Relaxed structures: Pa-3 PdSb2(100) on R-3 BaSnF6(11-20)

3 cells of PdSb2(100) on 4 of BaSnF6(11-20), with [011] along [2-201]; the film is strained by +2.3% and −4.5% in the plane and +1.4% along its normal. The learned potential PET-MAD placed the film on the substrate, for up to three pairs of terminations. DFT then relaxed up to 6 Å on each side of the interface, with the rest of the substrate held and the rest of the film rigid, and the same atoms of each slab alone.

The interface (20 Ba, 120 F, 24 Pd, 48 Sb and 20 Sn atoms), relaxed in r2SCAN+rVV10:
232
Lattice="-6.1009 6.3382 0 -7.317 -12.6764 0 0 0 44.8" pbc="T T F"
F -6.466 -10.547 6.702
F -7.687 -4.209 6.702
F -2.808 -4.209 6.702
F -4.029 2.129 6.702
F -8.886 -8.813 7.01
F -10.107 -2.475 7.01
F -5.228 -2.475 7.01
F -6.449 3.863 7.01
F -11.154 -7.686 7.689
F -6.275 -7.686 7.689
F -7.496 -1.348 7.689
F -2.616 -1.348 7.689
Sn -5.515 -9.492 8.053
Sn -6.736 -3.154 8.053
Sn -1.856 -3.154 8.053
Sn -3.077 3.184 8.053
Ba -13.401 -6.351 8.275
Ba -8.521 -6.351 8.275
Ba -9.742 -0.013 8.275
Ba -4.862 -0.013 8.275
F -10.801 -4.927 8.491
F -5.921 -4.927 8.491
F -7.142 1.412 8.491
F -2.262 1.412 8.491
F -7.006 -10.01 9.261
F -8.227 -3.672 9.261
F -3.348 -3.672 9.261
F -4.569 2.666 9.261
F -9.47 -8.64 9.613
F -10.691 -2.301 9.613
F -5.811 -2.301 9.613
F -7.033 4.037 9.613
F -11.916 -7.198 10.372
F -7.036 -7.198 10.372
F -8.257 -0.859 10.372
F -3.377 -0.859 10.372
F -9.408 -5.837 10.793
F -4.528 -5.837 10.793
F -5.749 0.502 10.793
F -0.87 0.502 10.793
F -11.654 -4.544 11.444
F -6.774 -4.544 11.444
F -7.996 1.794 11.444
F -3.116 1.794 11.444
Ba -7.938 -9.507 11.809
Ba -9.159 -3.169 11.809
Ba -4.279 -3.169 11.809
Ba -5.5 3.169 11.809
Sn -10.977 -6.342 11.889
Sn -6.097 -6.342 11.889
Sn -7.318 -0.004 11.889
Sn -2.439 -0.004 11.889
F -10.299 -8.152 12.289
F -5.42 -8.152 12.289
F -6.641 -1.814 12.289
F -1.761 -1.814 12.289
F -12.552 -6.851 12.961
F -7.673 -6.851 12.961
F -8.894 -0.513 12.961
F -4.014 -0.513 12.961
F -10.027 -5.466 13.376
F -5.147 -5.466 13.376
F -6.368 0.872 13.376
F -1.488 0.872 13.376
F -6.439 -10.38 14.032
F -7.66 -4.042 14.032
F -2.781 -4.042 14.032
F -4.002 2.297 14.032
F -8.793 -8.994 14.447
F -10.014 -2.656 14.447
F -5.135 -2.656 14.447
F -6.356 3.682 14.447
F -11.046 -7.694 15.119
F -6.167 -7.694 15.119
F -7.388 -1.356 15.119
F -2.508 -1.356 15.119
Sn -5.488 -9.507 15.534
Ba -8.538 -6.338 15.534
Ba -3.659 -6.338 15.534
Sn -6.709 -3.169 15.534
Sn -1.829 -3.169 15.534
Ba -4.88 0 15.534
Ba 0 0 15.534
Sn -3.05 3.169 15.534
F -10.91 -4.983 15.949
F -6.03 -4.983 15.949
F -7.251 1.355 15.949
F -2.372 1.355 15.949
F -7.062 -10.02 16.621
F -8.283 -3.682 16.621
F -3.403 -3.682 16.621
F -4.625 2.656 16.621
F -9.416 -8.635 17.036
F -10.637 -2.297 17.036
F -5.758 -2.297 17.036
F -6.979 4.042 17.036
F -11.93 -7.211 17.692
F -7.05 -7.211 17.692
F -8.271 -0.873 17.692
F -3.391 -0.873 17.692
F -9.404 -5.825 18.107
F -4.524 -5.825 18.107
F -5.745 0.513 18.107
F -0.866 0.513 18.107
F -11.657 -4.525 18.779
F -6.777 -4.525 18.779
F -7.998 1.814 18.779
F -3.119 1.814 18.779
Ba -7.919 -9.504 19.215
Sn -10.98 -6.331 19.178
Sn -6.099 -6.332 19.177
Ba -9.138 -3.169 19.243
Ba -4.265 -3.165 19.239
Sn -7.32 0.006 19.176
Sn -2.442 0.007 19.177
Ba -5.49 3.178 19.207
F -10.308 -8.132 19.603
F -5.421 -8.13 19.615
F -6.64 -1.793 19.617
F -1.763 -1.793 19.607
F -12.547 -6.825 20.273
F -7.67 -6.822 20.265
F -8.883 -0.502 20.274
F -4.001 -0.511 20.279
F -10.039 -5.471 20.69
F -5.161 -5.473 20.691
F -6.376 0.85 20.692
F -1.494 0.853 20.687
F -3.965 2.295 21.321
F -6.422 -10.383 21.42
F -2.699 -4.014 21.374
F -7.623 -4.024 21.466
F -8.853 -8.992 21.702
F -6.369 3.702 21.748
F -10.082 -2.651 21.781
F -5.184 -2.661 21.816
F -11.147 -7.716 22.518
F -6.312 -7.741 22.505
F -7.474 -1.395 22.574
F -2.552 -1.386 22.556
Ba -8.564 -6.311 22.799
Ba -3.663 -6.306 22.784
Ba -4.888 -0.006 22.794
Ba -0.029 0.021 22.811
Sn -5.499 -9.502 22.945
Sn -7.862 3.156 22.923
Sn -3.053 3.155 22.858
Sn -6.686 -3.174 23.009
F -10.821 -4.95 23.337
F -7.16 1.342 23.316
F -2.311 1.358 23.268
F -5.945 -4.98 23.383
F -3.332 -3.802 23.915
F -4.6 2.509 23.871
F -6.981 -10.163 24.034
F -8.205 -3.796 24.069
F -9.379 -8.546 24.234
F -10.666 -2.066 24.292
F -6.902 4.118 24.331
F -5.729 -2.14 24.378
Sb -9.169 -6.422 26.648
Sb -8.795 -0.104 26.587
Sb -2.322 -0.082 26.587
Sb -10.328 -3.387 26.841
Sb -3.874 -3.341 26.832
Sb -3.416 2.989 26.851
Pd -1.578 -2.35 27.645
Pd -8.456 -8.695 27.695
Pd -11.462 -5.591 27.693
Pd -4.946 -5.573 27.675
Pd -8.064 -2.352 27.663
Pd -4.56 0.781 27.697
Sb -7.836 -11.169 28.185
Sb -5.998 -7.916 28.164
Sb -7.41 -4.804 28.221
Sb -5.625 -1.557 28.188
Sb -7.041 1.527 28.18
Sb -5.224 4.755 28.177
Sb -9.311 -7.464 29.878
Sb -10.633 -4.312 29.878
Sb -4.134 -4.306 29.869
Sb -8.905 -1.13 29.868
Sb -2.404 -1.13 29.852
Sb -3.733 2.029 29.885
Pd -5.254 -8.293 30.721
Pd -8.251 -5.142 30.73
Pd -4.856 -1.951 30.727
Pd -7.856 1.196 30.711
Pd -1.348 1.19 30.712
Pd -4.454 4.388 30.724
Sb -7.695 -9.081 31.525
Sb -7.295 -2.735 31.532
Sb -6.895 3.602 31.522
Sb -12.357 -5.861 31.564
Sb -5.841 -5.866 31.563
Sb -5.45 0.476 31.57
Sb -9.112 -5.865 33.127
Sb -10.533 -2.746 33.146
Sb -4.027 -2.746 33.146
Sb -8.707 0.473 33.127
Sb -2.201 0.473 33.127
Sb -3.621 3.592 33.146
Pd -8.507 -8.292 33.968
Pd -11.511 -5.132 33.992
Pd -5.004 -5.132 33.992
Pd -8.101 -1.954 33.968
Pd -1.595 -1.954 33.968
Pd -4.599 1.206 33.992
Sb -7.79 -10.667 34.848
Sb -6.077 -7.461 34.83
Sb -7.384 -4.329 34.848
Sb -5.672 -1.123 34.83
Sb -6.979 2.009 34.848
Sb -5.267 5.215 34.83
Sb -9.262 -7.856 36.532
Sb -10.668 -4.764 36.528
Sb -4.162 -4.764 36.528
Sb -8.856 -1.518 36.532
Sb -2.35 -1.518 36.532
Sb -3.757 1.574 36.528
Pd -5.232 -8.629 37.028
Pd -4.827 -2.291 37.028
Pd -4.421 4.047 37.028
Pd -8.187 -5.496 37.052
Pd -7.782 0.842 37.052
Pd -1.275 0.842 37.052
Sb -7.491 -9.606 38.009
Sb -7.085 -3.268 38.009
Sb -6.68 3.07 38.009
Sb -12.433 -6.357 38.139
Sb -5.927 -6.357 38.139
Sb -5.521 -0.019 38.139

The strained slab of Pa-3 PdSb2(100) alone (24 Pd and 48 Sb atoms), relaxed in r2SCAN+rVV10:
72
Lattice="-6.1009 6.3382 0 -7.317 -12.6764 0 0 0 25.6" pbc="T T F"
Sb -9.179 -6.449 7.09
Sb -8.774 -0.111 7.09
Sb -2.268 -0.111 7.09
Sb -10.297 -3.335 7.188
Sb -3.791 -3.334 7.188
Sb -3.386 3.004 7.188
Pd -8.428 -8.705 8.132
Pd -8.023 -2.367 8.132
Pd -1.517 -2.367 8.132
Pd -11.419 -5.536 8.154
Pd -4.912 -5.537 8.154
Pd -4.507 0.802 8.154
Sb -5.954 -7.917 8.613
Sb -5.548 -1.579 8.613
Sb -5.143 4.76 8.613
Sb -7.806 -11.16 8.663
Sb -7.4 -4.822 8.664
Sb -6.995 1.516 8.664
Sb -9.287 -7.476 10.315
Sb -10.637 -4.323 10.342
Sb -4.131 -4.323 10.342
Sb -8.882 -1.138 10.315
Sb -2.375 -1.138 10.315
Sb -3.725 2.015 10.342
Pd -5.232 -8.299 11.173
Pd -8.244 -5.153 11.177
Pd -4.827 -1.961 11.173
Pd -7.839 1.185 11.177
Pd -1.333 1.185 11.177
Pd -4.422 4.377 11.173
Sb -7.672 -9.09 11.982
Sb -12.34 -5.876 12.025
Sb -5.833 -5.876 12.025
Sb -7.267 -2.752 11.982
Sb -5.428 0.462 12.025
Sb -6.861 3.586 11.982
Sb -9.094 -5.891 13.584
Sb -10.514 -2.772 13.602
Sb -4.008 -2.772 13.602
Sb -8.688 0.447 13.584
Sb -2.182 0.447 13.584
Sb -3.603 3.566 13.602
Pd -8.488 -8.318 14.425
Pd -11.492 -5.158 14.449
Pd -4.986 -5.158 14.449
Pd -8.082 -1.98 14.425
Pd -1.576 -1.98 14.425
Pd -4.58 1.18 14.449
Sb -7.771 -10.693 15.305
Sb -6.059 -7.487 15.287
Sb -7.366 -4.355 15.305
Sb -5.653 -1.149 15.287
Sb -6.96 1.983 15.305
Sb -5.248 5.189 15.287
Sb -9.243 -7.882 16.989
Sb -10.65 -4.79 16.985
Sb -4.143 -4.79 16.985
Sb -8.838 -1.544 16.989
Sb -2.331 -1.544 16.989
Sb -3.738 1.548 16.985
Pd -5.213 -8.655 17.485
Pd -8.168 -5.522 17.509
Pd -4.808 -2.317 17.485
Pd -7.763 0.816 17.509
Pd -1.257 0.816 17.509
Pd -4.402 4.021 17.485
Sb -7.472 -9.632 18.466
Sb -7.067 -3.294 18.466
Sb -6.661 3.044 18.466
Sb -12.414 -6.383 18.596
Sb -5.908 -6.383 18.596
Sb -5.503 -0.045 18.596
